Relaxed surfaces of Mo2Gd2O7 (Fd-3m)

Miller indices refer to the conventional cell with roughly a = 10.4 Å. A slab's termination, or an adsorbate's site, needn't be the most stable one. Unless it was free, the lattice is the bulk crystal's, which may come from another functional.

A (111) slab (8 Gd, 8 Mo and 28 O atoms, net moment 72 μB), relaxed in r2SCAN with the first 19 atoms held:
44
Lattice="7.3179 0 0 -3.6589 6.3375 0 0 0 25.8363" pbc="T T F"
O 1.829 0.714 11.161
O -0.296 4.396 11.161
O 3.955 4.396 11.161
Mo 0 0 11.666
Mo 3.659 0 11.666
Mo -1.829 3.169 11.666
Gd 1.829 3.169 11.666
O -0.296 1.942 12.171
O 3.955 1.942 12.171
O 1.829 5.623 12.171
O -1.829 3.511 13.665
O -3.363 6.167 13.665
O -0.296 6.167 13.665
O 1.829 3.169 13.907
Gd 0 2.112 14.654
Gd 3.659 2.112 14.654
Mo -1.829 5.281 14.654
Gd 1.829 5.281 14.654
O 5.488 1.056 15.401
O -0.36 1.904 7.701
O 4.019 1.904 7.701
O 1.829 5.697 7.701
O -1.829 5.281 8.036
Mo 5.488 1.056 8.373
Gd 1.829 0.984 8.814
Gd -0.063 4.261 8.814
Gd 3.722 4.261 8.814
O 1.829 3.169 9.411
O 4.002 0.198 9.666
O 6.975 0.198 9.666
O 5.488 2.772 9.666
O 1.829 0.766 15.617
O -0.252 4.37 15.617
O 3.911 4.37 15.617
O 0.23 2.246 17.111
O 3.429 2.246 17.111
O 1.829 5.015 17.111
Mo 1.829 0.981 17.563
Gd 5.488 1.056 17.612
Mo -0.065 4.263 17.563
Mo 3.724 4.263 17.563
O -1.829 3.562 18.16
O -3.318 6.141 18.16
O -0.34 6.141 18.16

A (110) slab (12 Gd, 12 Mo and 42 O atoms, net moment 108 μB), relaxed in r2SCAN:
66
Lattice="7.3179 0 0 0 10.349 0 0 0 26.949" pbc="T T F"
O 0.243 3.872 7.778
O 3.416 3.872 7.778
Gd 5.488 2.515 8.105
Mo 1.829 2.879 8.088
O 0.387 1.357 8.281
O 3.272 1.357 8.281
O 5.488 0.987 9.744
Mo 0.073 0.179 9.824
Mo 3.586 0.179 9.824
O 5.488 3.794 9.794
O 1.829 6.382 9.815
O 1.829 3.471 9.875
Gd 0.005 5.181 9.939
Gd 3.654 5.181 9.939
O 5.488 6.691 9.865
O 1.829 9.652 9.853
O 4.013 9.032 11.229
O 6.964 9.032 11.229
O 0.245 1.233 11.442
O 3.413 1.233 11.442
Gd 1.829 7.882 11.394
Mo 5.488 7.715 11.506
Mo 1.829 2.539 11.697
Gd 5.488 2.586 11.697
O 0.236 3.857 11.917
O 3.423 3.857 11.917
O 3.9 6.519 11.966
O 7.077 6.519 11.966
O 5.488 1.218 13.474
O 1.829 1.622 13.474
O 5.488 4.307 13.474
Mo 0.002 5.189 13.474
Mo 3.657 5.189 13.474
O 1.829 5.65 13.474
O 5.488 8.551 13.474
O 1.829 8.913 13.474
Gd 3.702 10.188 13.474
Gd 7.275 10.188 13.474
O 0.236 3.857 15.032
O 3.423 3.857 15.032
O 3.9 6.519 14.983
O 7.077 6.519 14.983
Mo 1.829 2.539 15.252
Gd 5.488 2.586 15.252
Mo 5.488 7.715 15.443
O 0.245 1.233 15.507
O 3.413 1.233 15.507
Gd 1.829 7.882 15.555
O 4.013 9.032 15.72
O 6.964 9.032 15.72
Gd 0.005 5.181 17.01
Gd 3.654 5.181 17.01
Mo 0.073 0.179 17.125
Mo 3.586 0.179 17.125
O 1.829 3.471 17.074
O 1.829 6.382 17.134
O 5.488 6.691 17.084
O 1.829 9.652 17.096
O 5.488 0.987 17.205
O 5.488 3.794 17.155
O 0.387 1.357 18.668
O 3.272 1.357 18.668
Gd 5.488 2.515 18.844
Mo 1.829 2.879 18.861
O 0.243 3.872 19.171
O 3.416 3.872 19.171

A (110) slab (20 Gd, 20 Mo and 70 O atoms, net moment 180 μB), relaxed in r2SCAN:
110
Lattice="7.3179 0 0 0 10.349 0 0 0 34.2668" pbc="T T F"
O 0.262 3.87 7.754
O 3.397 3.87 7.754
Gd 5.488 2.499 8.123
Mo 1.829 2.904 8.097
O 0.372 1.371 8.285
O 3.287 1.371 8.285
Mo 0.076 0.199 9.84
Mo 3.583 0.199 9.84
O 5.488 0.991 9.762
O 5.488 3.796 9.803
O 1.829 6.387 9.803
O 5.488 6.68 9.838
O 1.829 9.686 9.844
O 1.829 3.477 9.88
Gd 3.662 5.208 9.96
Gd 7.314 5.208 9.96
O 4.015 9.022 11.142
O 6.962 9.022 11.142
Gd 1.829 7.882 11.393
O 0.23 1.255 11.462
O 3.429 1.255 11.462
Mo 5.488 7.735 11.475
Mo 1.829 2.553 11.718
Gd 5.488 2.623 11.735
O 0.273 3.885 11.935
O 3.386 3.885 11.935
O 3.917 6.518 11.966
O 7.06 6.518 11.966
O 5.488 8.602 13.388
O 1.829 8.998 13.395
O 5.488 1.26 13.512
O 1.829 1.66 13.516
O 5.488 4.295 13.479
Mo 0.008 5.176 13.497
Mo 3.651 5.176 13.497
O 1.829 5.934 13.533
Gd 3.675 10.285 13.533
Gd 7.302 10.285 13.533
O 0.285 3.837 14.992
O 3.374 3.837 14.992
O 3.945 6.437 15.038
O 7.032 6.437 15.038
Mo 1.829 2.568 15.315
Gd 5.488 2.555 15.329
Gd 1.829 7.717 15.264
Mo 5.488 7.742 15.28
O 0.296 1.26 15.607
O 3.363 1.26 15.607
O 3.946 9.029 15.568
O 7.031 9.029 15.568
O 5.488 0.851 17.133
O 1.829 3.468 17.133
O 5.488 3.882 17.133
Gd -0.001 5.175 17.133
Gd 3.66 5.175 17.133
O 1.829 6.467 17.133
O 5.488 6.921 17.133
O 1.829 9.446 17.133
Mo 0.008 10.314 17.133
Mo 3.651 10.314 17.133
O 0.296 1.26 18.66
O 3.363 1.26 18.66
O 3.946 9.029 18.698
O 7.031 9.029 18.698
Gd 5.488 2.555 18.938
Mo 1.829 2.568 18.952
Gd 1.829 7.717 19.003
Mo 5.488 7.742 18.987
O 3.945 6.437 19.229
O 7.032 6.437 19.229
O 0.285 3.837 19.275
O 3.374 3.837 19.275
O 1.829 5.934 20.734
Gd 3.675 10.285 20.734
Gd 7.302 10.285 20.734
O 5.488 1.26 20.755
O 1.829 1.66 20.751
O 5.488 4.295 20.788
Mo 0.008 5.176 20.77
Mo 3.651 5.176 20.77
O 5.488 8.602 20.879
O 1.829 8.998 20.871
O 0.273 3.885 22.332
O 3.386 3.885 22.332
O 3.917 6.518 22.301
O 7.06 6.518 22.301
Mo 1.829 2.553 22.549
Gd 5.488 2.623 22.532
O 0.23 1.255 22.805
O 3.429 1.255 22.805
Mo 5.488 7.735 22.792
Gd 1.829 7.882 22.874
O 4.015 9.022 23.124
O 6.962 9.022 23.124
Gd 3.662 5.208 24.307
Gd 7.314 5.208 24.307
Mo 0.076 0.199 24.427
Mo 3.583 0.199 24.427
O 1.829 3.477 24.387
O 5.488 6.68 24.429
O 1.829 9.686 24.423
O 5.488 0.991 24.504
O 5.488 3.796 24.464
O 1.829 6.387 24.464
O 0.372 1.371 25.981
O 3.287 1.371 25.981
Gd 5.488 2.499 26.144
Mo 1.829 2.904 26.17
O 0.262 3.87 26.512
O 3.397 3.87 26.512

A (331) slab (20 Gd, 20 Mo and 70 O atoms, net moment 180 μB), relaxed in r2SCAN with the first 46 atoms held:
110
Lattice="7.3179 0 0 3.6589 15.9489 0 0 0 29.0318" pbc="T T F"
O 3.955 9.166 12.054
O 7.022 9.166 12.054
O 5.488 0.852 12.438
Mo 0 0 12.639
Mo 3.659 0 12.639
Gd 1.829 7.974 12.639
Mo 5.488 7.974 12.639
O 5.488 15.097 12.84
O 3.955 6.783 13.224
O 7.022 6.783 13.224
O 9.147 12.579 13.433
O 5.488 12.172 13.53
O 3.363 1.611 13.835
O 7.614 1.611 13.835
Mo 1.829 2.938 13.826
Gd 5.488 2.938 13.826
O 3.363 4.265 13.818
O 7.614 4.265 13.818
Gd 3.659 10.912 13.826
Gd 7.318 10.912 13.826
O 9.147 9.653 14.123
O 5.488 9.246 14.219
O 7.614 15.042 14.428
O 10.681 15.042 14.428
O 1.829 6.727 14.813
Mo 3.659 5.876 15.013
Mo 7.318 5.876 15.013
Gd 5.488 13.85 15.013
Mo 9.147 13.85 15.013
O 5.488 5.024 15.214
O 3.363 12.659 15.598
O 7.614 12.659 15.598
O 1.829 2.506 15.808
O 5.488 2.099 15.904
Gd 3.659 0.839 16.201
Gd 7.318 0.839 16.201
O 3.955 7.487 16.209
O 7.022 7.487 16.209
Mo 5.488 8.814 16.201
Gd 9.147 8.814 16.201
O 3.955 10.141 16.192
O 7.022 10.141 16.192
O 5.488 15.529 16.497
O 9.147 15.122 16.593
O 3.363 4.969 16.803
O 7.614 4.969 16.803
O 1.829 5.167 7.738
Mo 3.663 4.317 8.118
Mo 7.314 4.317 8.118
O 5.488 3.366 8.166
O 3.979 8.598 9.02
O 6.998 8.598 9.02
Gd 1.829 7.226 9.066
O 3.845 5.97 9.152
O 7.132 5.97 9.152
Mo 5.488 7.295 9.167
O 3.471 3.311 9.784
O 7.506 3.311 9.784
O 5.488 10.948 10.03
Gd 5.488 2.091 10.273
Mo 3.723 10.062 10.328
Mo 7.254 10.062 10.328
Mo 1.829 2.139 10.428
O 9.147 9.238 10.515
O 0.347 0.981 10.921
O 3.312 0.981 10.921
O 1.829 6.358 11.087
O 5.488 6.65 11.053
Gd 3.664 5.073 11.494
Gd 7.312 5.073 11.494
O 3.423 11.693 11.538
O 7.553 11.693 11.538
Gd 5.488 13.023 11.48
O 3.327 14.304 11.502
O 7.649 14.304 11.502
Mo 9.147 13.055 11.578
O 5.488 3.732 11.715
O 1.829 3.493 11.831
O 5.488 12.628 17.156
Gd 5.488 3.894 17.304
Mo 3.662 11.715 17.349
Mo 7.315 11.715 17.349
Mo 1.829 3.684 17.646
O 9.147 10.831 17.612
O 3.305 2.68 17.964
O 7.671 2.68 17.964
O 5.488 8.435 18.205
O 1.829 7.938 18.266
Gd 3.703 6.686 18.435
Gd 7.274 6.686 18.435
O 3.298 13.295 18.514
O 7.679 13.295 18.514
Gd 5.488 14.564 18.553
O 7.617 15.85 18.585
O 10.678 15.85 18.585
Mo 9.147 14.849 18.715
O 5.488 5.483 18.798
O 1.829 5.029 18.91
O 4 10.744 19.127
O 6.977 10.744 19.127
Gd 9.147 9.693 19.679
Mo 5.488 9.427 20.014
O 4.012 8.416 20.353
O 6.965 8.416 20.353
O 9.147 14.136 20.489
Gd 3.617 12.496 20.631
Gd 7.36 12.496 20.631
O 5.488 13.673 20.553
O 9.147 11.283 21.151
O 5.488 10.737 21.258

A (210) slab (20 Gd, 20 Mo and 70 O atoms, net moment 170 μB), relaxed in r2SCAN with the first 43 atoms held:
110
Lattice="10.349 0 0 -5.1745 11.5706 0 0 0 27.5291" pbc="T T F"
O 6.468 4.832 11.552
O -3.462 10.992 11.74
O 0.875 10.992 11.74
O 3.881 10.992 11.74
O 1.294 5.581 11.927
O -1.294 5.019 12.114
Gd 2.587 3.471 12.318
Mo 7.762 3.471 12.318
Mo 0 9.256 12.318
Gd 5.175 9.256 12.318
O 6.468 1.923 12.522
O 3.881 1.361 12.709
O -0.875 7.521 12.897
O 3.462 7.521 12.897
O 6.468 7.521 12.897
O 9.055 2.11 13.084
O 1.294 1.548 13.271
Mo 2.587 0 13.475
Gd 7.762 0 13.475
Mo 0 5.785 13.475
Gd 5.175 5.785 13.475
O -1.294 10.022 13.679
O 1.294 9.46 13.867
O 0.875 4.05 14.054
O 3.881 4.05 14.054
O 6.887 4.05 14.054
O -3.881 10.209 14.241
O 3.881 9.648 14.428
Mo 0 2.314 14.632
Gd 5.175 2.314 14.632
Gd -2.587 8.099 14.632
Mo 2.587 8.099 14.632
O 1.294 6.551 14.836
O -1.294 5.989 15.024
O 3.462 0.579 15.211
O 6.468 0.579 15.211
O 9.474 0.579 15.211
O 3.881 6.738 15.398
O 6.468 6.177 15.585
Gd 2.587 4.628 15.789
Mo 7.762 4.628 15.789
Gd 0 10.414 15.789
Mo 5.175 10.414 15.789
O 4.919 9.502 7.372
O 1.9 0.324 8.293
O -1.792 9.56 8.304
Mo -4.935 11.042 8.368
O 3.944 4.29 8.559
Mo 5.225 8.447 8.947
Gd 3.067 2.216 9.008
O 6.568 3.713 9.089
Gd -0.185 8.096 9.115
O 9.217 0.491 9.176
Mo 7.665 2.292 9.38
O 1.484 6.45 9.388
O 6.518 0.797 9.491
O -1.296 6.367 9.466
O 5.726 6.474 9.519
Mo -2.601 10.398 9.708
Mo 5.073 4.735 9.896
O 3.785 0.339 10.019
Gd 0.108 4.819 10.178
Gd 2.515 10.461 10.166
O 3.785 8.453 10.259
O -3.786 8.812 10.316
O 1.48 2.829 10.379
O -1.31 2.934 10.509
O 4.353 2.925 10.697
O -1.334 9.096 10.783
O 1.278 8.59 10.858
Mo 2.554 6.949 11.038
Gd -2.704 6.813 11.106
Mo 5.2 1.136 11.214
Gd 0.118 1.15 11.317
O 3.861 5.372 11.325
O -1.258 3.095 15.939
O 1.414 2.512 16.102
O -1.285 8.66 16.336
O 6.108 8.7 16.38
O 1.586 8.519 16.49
O 6.43 3.241 16.573
Gd -0.081 6.869 16.841
O 3.931 2.675 16.87
Mo 5.199 6.987 16.865
Mo 2.746 1.065 17.11
Gd 7.634 1.225 17.142
O -3.887 11.259 17.104
O 4.342 5.184 17.379
O -1.449 5.039 17.603
O 1.43 10.823 17.583
O 3.994 10.508 17.655
O -1.348 11.319 17.671
Gd 0.124 3.269 17.827
O 1.465 5.294 17.754
O 3.778 7.761 17.993
Mo 2.491 9.308 17.994
Gd -2.696 9.247 18.199
Mo 5.21 3.345 18.291
O 1.75 1.77 18.59
O 9.175 1.785 18.623
O 6.329 7.191 18.622
O 5.889 1.808 18.72
Mo -2.654 5.985 18.739
O -1.352 7.34 18.805
O 6.575 4.46 18.994
Gd 3.128 5.872 19.026
Gd 0.259 0.071 19.104
O 3.975 3.861 19.527
O 1.896 8.764 19.51
O -3.68 10.123 19.793

A (211) slab (20 Gd, 20 Mo and 70 O atoms, net moment 176 μB), relaxed in r2SCAN with the first 40 atoms held:
110
Lattice="7.3179 0 0 0 17.925 0 0 0 26.2843" pbc="T T F"
Mo 0 5.975 11.201
Mo 3.659 5.975 11.201
Gd 0 14.938 11.201
Gd 3.659 14.938 11.201
O 3.955 3.976 11.372
O 7.022 3.976 11.372
O 3.955 17.42 11.372
O 7.022 17.42 11.372
O 1.829 5.47 11.915
O 1.829 9.951 11.915
Gd 1.829 2.988 12.257
Mo 5.488 2.988 12.257
O 5.488 9.709 12.257
Mo 1.829 11.95 12.257
Gd 5.488 11.95 12.257
O 5.488 14.191 12.257
O 1.829 0.505 12.599
O 1.829 13.949 12.599
O 3.955 1.999 13.142
O 7.022 1.999 13.142
O 3.955 6.48 13.142
O 7.022 6.48 13.142
Mo 0 0 13.313
Mo 3.659 0 13.313
Gd 0 8.963 13.313
Gd 3.659 8.963 13.313
O 0.296 11.445 13.484
O 3.363 11.445 13.484
O 0.296 15.926 13.484
O 3.363 15.926 13.484
O 5.488 3.976 14.027
O 5.488 17.42 14.027
O 1.829 3.734 14.369
Gd 1.829 5.975 14.369
Mo 5.488 5.975 14.369
O 1.829 8.216 14.369
Mo 1.829 14.938 14.369
Gd 5.488 14.938 14.369
O 5.488 7.974 14.711
O 5.488 12.455 14.711
O 4.184 12.5 7.868
O 6.793 12.5 7.868
O 5.488 3.617 8.054
O 1.829 3.699 8.053
Gd 5.488 5.682 8.116
Mo 1.829 5.571 8.443
O 1.829 7.371 8.798
O 1.829 11.795 8.924
O 4.001 0.469 8.955
O 6.975 0.469 8.955
O 0.063 5.336 9.099
O 3.596 5.336 9.099
O 0.125 9.734 9.143
O 3.534 9.734 9.143
Gd 3.714 2.801 9.197
Gd 7.262 2.801 9.197
Mo 0.003 11.632 9.201
Mo 3.656 11.632 9.201
O 5.488 15.93 9.85
Mo 5.488 17.772 9.925
O 5.488 11.23 9.986
Mo 1.829 8.85 10.129
O 1.829 2.118 10.237
Gd 5.488 8.881 10.217
O 1.829 15.628 10.206
O 5.488 6.513 10.322
Gd 1.829 17.81 10.306
O 5.488 1.868 10.569
O 0.177 12.574 10.908
O 3.482 12.574 10.908
O 0.264 7.998 11.121
O 3.395 7.998 11.121
O 0.295 13.919 15.208
O 3.364 13.919 15.208
O 0.367 0.52 15.254
O 3.292 0.52 15.254
Gd 3.671 2.86 15.367
Gd 7.306 2.86 15.367
O 3.894 5.461 15.59
O 7.083 5.461 15.59
Mo 3.702 11.93 15.552
Mo 7.275 11.93 15.552
O 3.951 9.931 15.655
O 7.025 9.931 15.655
O 1.829 11.336 15.858
O 1.829 15.918 16.149
Gd 5.488 17.832 16.37
Mo 5.488 8.825 16.491
Gd 1.829 9.022 16.452
O 5.488 2.157 16.65
O 1.829 6.71 16.619
O 5.488 15.604 16.554
Mo 1.829 17.908 16.732
O 1.829 2.039 16.955
O 4.031 12.455 17.196
O 6.945 12.455 17.196
Mo 0.071 6.037 17.444
Mo 3.588 6.037 17.444
Gd 0.189 14.832 17.388
Gd 3.47 14.832 17.388
O 3.949 7.947 17.466
O 7.027 7.947 17.466
O 0.01 3.903 17.561
O 3.649 3.903 17.561
O 0.258 17.425 17.63
O 3.401 17.425 17.63
Mo 1.829 3.645 18.222
O 5.488 5.639 18.209
Gd 5.488 3.444 18.508
O 1.829 14.476 18.595

A (311) slab (16 Gd, 16 Mo and 56 O atoms, net moment 144 μB), relaxed in r2SCAN with the first 44 atoms held:
88
Lattice="7.3179 0 0 -3.6589 12.1353 0 0 0 30.0754" pbc="T T F"
O 0.296 11.867 12.118
O 3.363 11.867 12.118
O 5.488 5.889 12.623
O 0.296 7.455 12.898
O 3.363 7.455 12.898
O 1.829 1.655 13.024
O 5.488 1.476 13.403
Mo 0 5.516 13.414
Mo 3.659 5.516 13.414
O 1.829 9.556 13.426
Gd -1.829 11.584 13.414
Mo 1.829 11.584 13.414
O -1.829 9.377 13.804
O -0.296 3.577 13.931
O 3.955 3.577 13.931
O 1.829 5.143 14.206
O 0.296 11.3 14.711
O 3.363 11.3 14.711
Gd 1.829 2.758 14.975
Mo 5.488 2.758 14.975
Gd 0 8.826 14.975
Gd 3.659 8.826 14.975
O -0.296 6.351 15.238
O 3.955 6.351 15.238
O 1.829 0.373 15.743
O -0.296 1.939 16.018
O 3.955 1.939 16.018
O 1.829 8.274 16.145
Mo 0 0 16.535
Mo 3.659 0 16.535
O 5.488 4.04 16.546
Mo -1.829 6.068 16.535
Gd 1.829 6.068 16.535
O -1.829 8.096 16.523
O 1.829 3.861 16.925
O -0.296 10.197 17.051
O 3.955 10.197 17.051
O 1.829 11.762 17.326
O -0.296 5.784 17.831
O 3.955 5.784 17.831
Gd 0 3.31 18.095
Gd 3.659 3.31 18.095
Mo -1.829 9.377 18.095
Gd 1.829 9.377 18.095
O 0.093 1.902 7.649
Mo 1.571 1.704 8.821
Gd 5.686 1.201 8.855
O 3.694 5.051 9.144
O 1.889 11.204 9.522
O 3.432 0.876 9.585
O 0.322 0.766 9.977
Mo 2.135 4.997 10.243
O 1.906 2.896 10.379
Mo 0.054 11.01 10.361
O 5.535 2.708 10.517
Gd 5.404 4.888 10.517
O 1.745 6.757 10.459
Mo 3.649 10.888 10.463
O 3.435 9.013 10.789
O 0.268 9.109 10.866
O -1.814 10.619 11.225
O 0.262 4.645 11.476
O 3.478 4.493 11.631
Gd 3.669 2.117 11.8
Mo 1.815 8.236 11.818
Gd 0.036 2.333 11.899
Gd -1.782 8.361 11.882
O 0.365 0.835 18.341
O 3.291 0.856 18.356
O 1.874 7.083 18.691
O -0.22 8.629 19.063
O 5.484 2.753 19.176
O 3.895 8.627 19.405
Gd 5.482 0.599 19.475
Mo 3.724 6.643 19.539
O 1.822 2.66 19.59
O -1.748 10.818 19.602
Mo 0.089 6.84 19.737
Mo 1.893 0.83 19.853
O -1.743 6.51 20.043
O 1.791 10.577 20.142
O 3.03 5.499 20.591
O 0.376 0.468 20.87
O 3.292 0.517 20.914
Gd 3.92 10.304 21.046
Gd -0.138 9.79 21.119
O 0.657 7.63 21.269
O -1.861 9.723 22.28
